Relaxed surfaces of Tl2MgSnTe4 (I-42m)

Miller indices refer to the conventional cell with roughly a = 8.5 Å, c = 7.2 Å. A slab's termination, or an adsorbate's site, needn't be the most stable one. Unless it was free, the lattice is the bulk crystal's, which may come from another functional.

A (110) slab (3 Mg, 3 Sn, 12 Te and 6 Tl atoms), relaxed in r2SCAN+rVV10:
24
Lattice="7.0172 0 0 -3.3628 6.1589 0 0 0 32.5044" pbc="T T F"
Tl 4.445 1.628 7.581
Te 0.921 1.468 8.027
Mg 1.753 3.085 10.179
Te 0.955 5.794 10.156
Sn -3.3 6.153 10.186
Te 4.569 3.519 10.272
Te 0.89 1.505 12.363
Tl 4.402 1.524 13.219
Tl -0.777 4.62 13.256
Te 2.723 4.566 14.095
Te 2.774 0.45 16.252
Te -0.919 2.672 16.252
Sn 1.831 3.062 16.252
Mg 3.637 6.15 16.252
Te 2.723 4.566 18.409
Tl -0.777 4.62 19.249
Tl 4.402 1.524 19.285
Te 0.89 1.505 20.141
Te 4.569 3.519 22.232
Mg 1.753 3.085 22.325
Te 0.955 5.794 22.349
Sn -3.3 6.153 22.319
Te 0.921 1.468 24.478
Tl 4.445 1.628 24.923

A (110) slab (3 Mg, 3 Sn, 12 Te and 6 Tl atoms), relaxed in r2SCAN+rVV10 with the first 12 atoms held:
24
Lattice="7.0172 0 0 -3.3628 6.1589 0 0 0 31.6433" pbc="T T F"
Te 0.893 1.505 12.374
Tl 4.422 1.54 13.235
Tl -0.768 4.619 13.235
Te 2.72 4.584 14.096
Mg 0 0 16.252
Te 2.789 0.475 16.252
Te -0.92 2.675 16.252
Sn 1.827 3.079 16.252
Te 2.72 4.584 18.409
Tl 4.422 1.54 19.27
Tl -0.768 4.619 19.27
Te 0.893 1.505 20.131
Tl 4.267 1.41 7.516
Tl -0.807 4.421 7.516
Te 0.849 1.431 7.916
Te 4.551 3.379 10.079
Te 0.785 5.614 10.079
Mg 1.751 2.95 10.161
Sn 3.624 6.107 10.216
Te 4.597 3.515 22.195
Te 0.882 5.719 22.195
Sn 3.626 6.112 22.253
Mg 1.801 3.035 22.362
Te 0.833 1.403 24.395

A (100) slab (3 Mg, 3 Sn, 12 Te and 6 Tl atoms), relaxed in r2SCAN+rVV10:
24
Lattice="7.1614 0 0 0 8.5345 0 0 0 25.984" pbc="T T F"
Te 1.848 1.562 7.199
Te 5.313 6.973 7.199
Mg 0 0 8.639
Sn 3.581 0 8.646
Tl 0 4.267 8.885
Tl 3.581 4.267 8.861
Te 5.326 1.516 10.228
Te 1.835 7.019 10.228
Te 1.748 2.746 11.46
Te 5.413 5.788 11.46
Tl 0 0 12.992
Tl 3.581 0 12.992
Sn 0 4.267 12.992
Mg 3.581 4.267 12.992
Te 5.413 2.746 14.524
Te 1.748 5.788 14.524
Te 1.835 1.516 15.756
Te 5.326 7.019 15.756
Tl 0 4.267 17.099
Tl 3.581 4.267 17.123
Mg 0 0 17.345
Sn 3.581 0 17.338
Te 5.313 1.562 18.785
Te 1.848 6.973 18.785

A (310) slab (4 Mg, 4 Sn, 16 Te and 8 Tl atoms), relaxed in r2SCAN+rVV10 with the first 12 atoms held:
32
Lattice="7.1614 0 0 -3.5807 13.4943 0 0 0 26.3538" pbc="T T F"
Te -1.749 7.132 11.057
Sn 0 0 11.827
Mg 3.581 0 11.827
Te 1.831 6.362 12.598
Te 1.749 1.929 12.792
Tl 0 9.446 13.177
Tl 3.581 9.446 13.177
Te 5.33 3.469 13.562
Te 1.831 12.53 13.756
Mg 0 5.398 14.526
Sn 3.581 5.398 14.526
Te -1.749 11.76 15.297
Te -1.701 9.038 7.228
Te 1.763 6.176 8.233
Sn 0.009 8.146 9.097
Mg 3.59 8.216 9.057
Te 5.432 1.059 9.993
Te 1.729 9.996 10.275
Tl 3.482 4.43 10.416
Tl -0.09 4.129 10.54
Te -1.826 11.556 10.968
Tl 3.562 1.234 15.61
Te -1.826 7.327 15.561
Tl -0.018 1.228 15.658
Te 1.76 8.987 16.368
Te 1.846 4.5 16.524
Sn -0.006 10.96 17.312
Mg 3.587 11.005 17.335
Tl 0.164 6.892 18.214
Te 1.715 12.88 18.24
Tl 3.742 7.229 18.369
Te -1.736 9.934 19.209
